Relaxed structures: In0.1875Al0.5625Ga0.25Sb/GaAs0.0625Sb0.9375 on GaAs0.0625Sb0.9375(001)

Each layer is strained to the substrate's lattice, and an alloy is one quasirandom cell.

Bulk In0.1875Al0.5625Ga0.25Sb, strained in its (001) plane (9 Al, 4 Ga, 3 In and 16 Sb atoms), relaxed in r2SCAN+rVV10:
32
Lattice="8.5984 0 0 0 8.5984 0 0 0 12.7005" pbc="T T T"
Al 4.329 4.307 0.779
In 8.573 4.308 0.778
Al 4.318 8.59 0.779
Al 8.566 8.59 0.772
Sb 2.151 8.518 2.28
Sb 6.43 0 2.386
Sb 2.236 4.382 2.375
Sb 6.37 4.297 2.476
In 2.179 2.123 3.968
Ga 6.413 2.124 3.978
Al 2.181 6.479 3.968
Ga 6.418 6.473 3.979
Sb 8.509 2.067 5.548
Sb 8.593 6.533 5.475
Sb 4.307 6.454 5.582
Sb 4.383 2.149 5.652
Ga 4.324 4.313 7.165
In 8.585 4.317 7.157
Al 4.317 8.586 7.166
Al 8.576 8.582 7.159
Sb 2.157 8.597 8.703
Sb 6.437 8.592 8.74
Sb 2.241 4.3 8.788
Sb 6.367 4.3 8.822
Al 2.181 2.124 10.311
Ga 6.418 2.123 10.316
Al 2.185 6.474 10.313
Al 6.419 6.472 10.322
Sb 8.589 2.072 11.823
Sb 8.592 6.53 11.813
Sb 4.309 2.139 11.921
Sb 4.313 6.458 11.915

A superlattice of the two layers (13 Al, 2 As, 30 Ga, 5 In and 46 Sb atoms), relaxed in r2SCAN:
96
Lattice="8.5984 0 0 0 8.5984 0 0 0 37.295" pbc="T T T"
In 0.005 4.314 0.783
Al 4.303 4.316 0.782
Al 4.321 8.582 0.786
Al 8.569 8.581 0.824
Sb 2.166 8.506 2.305
Sb 2.241 4.388 2.409
Sb 6.422 8.597 2.409
Sb 6.372 4.299 2.459
In 2.186 2.116 3.985
Ga 6.413 2.133 3.984
Al 2.187 6.48 4
Ga 6.417 6.464 3.987
Sb 8.591 6.532 5.49
Sb 8.51 2.069 5.559
Sb 4.315 6.45 5.604
Sb 4.388 2.151 5.668
Ga 4.328 4.312 7.185
In 8.591 4.317 7.173
Al 4.321 8.587 7.18
Al 8.578 8.584 7.171
Sb 2.16 8.597 8.719
Sb 2.247 4.299 8.808
Sb 6.371 4.301 8.836
Sb 6.441 8.591 8.751
Al 2.187 2.124 10.329
Ga 6.418 2.121 10.324
Al 2.191 6.473 10.331
Al 6.419 6.474 10.332
Sb 8.587 2.078 11.827
Sb 8.59 6.523 11.817
Sb 4.317 2.135 11.94
Sb 4.321 6.462 11.935
Al 4.346 4.306 13.495
In 8.553 4.307 13.493
Al 4.323 8.591 13.508
Al 8.566 8.591 13.459
Sb 2.132 8.522 14.979
Sb 6.456 0.001 15.096
Sb 2.236 4.385 15.058
Sb 6.367 4.295 15.224
Al 2.156 6.475 16.648
In 2.154 2.133 16.653
Ga 6.432 2.1 16.716
Ga 6.433 6.496 16.71
Sb 0.012 6.474 18.222
Sb 4.277 6.495 18.246
Sb 4.355 2.107 18.328
Sb 8.532 2.126 18.303
Ga 4.31 4.321 19.749
Ga 8.581 4.32 19.749
Ga 0.077 8.579 19.848
Ga 4.214 8.579 19.882
Sb 2.146 4.301 21.26
Sb 6.446 4.323 21.297
As 2.139 8.594 21.289
Sb 6.452 8.576 21.318
Ga 2.143 2.06 22.721
Ga 2.142 6.536 22.726
Ga 6.448 2.151 22.801
Ga 6.448 6.448 22.848
Sb 0.013 2.137 24.303
Sb 4.28 2.136 24.298
Sb 0.023 6.461 24.32
Sb 4.27 6.462 24.315
Ga 0.012 4.296 25.837
Ga 4.283 4.295 25.836
Ga 0.001 0.003 25.852
Ga 4.296 0.003 25.85
Sb 2.148 0.003 27.379
Sb 6.448 0.001 27.378
Sb 2.146 4.297 27.377
Sb 6.449 4.299 27.384
Ga 6.451 2.132 28.93
Ga 2.146 2.153 28.9
Ga 2.146 6.446 28.9
Ga 6.451 6.466 28.931
Sb 4.277 2.142 30.441
Sb 4.279 6.458 30.445
Sb 0.021 2.132 30.454
Sb 0.019 6.466 30.459
Ga 0.102 0.004 32.036
Ga 4.194 0.004 31.996
Ga 0.006 4.296 31.953
Ga 4.293 4.296 31.954
Sb 6.427 0.01 33.439
As 2.17 0.003 33.463
Sb 2.149 4.298 33.488
Sb 6.45 4.288 33.474
Ga 2.166 2.043 34.925
Ga 2.167 6.558 34.916
Ga 6.432 2.129 34.998
Ga 6.433 6.466 34.954
Sb 8.596 6.551 36.434
Sb 0.015 2.047 36.471
Sb 4.284 2.138 36.536
Sb 4.305 6.461 36.499
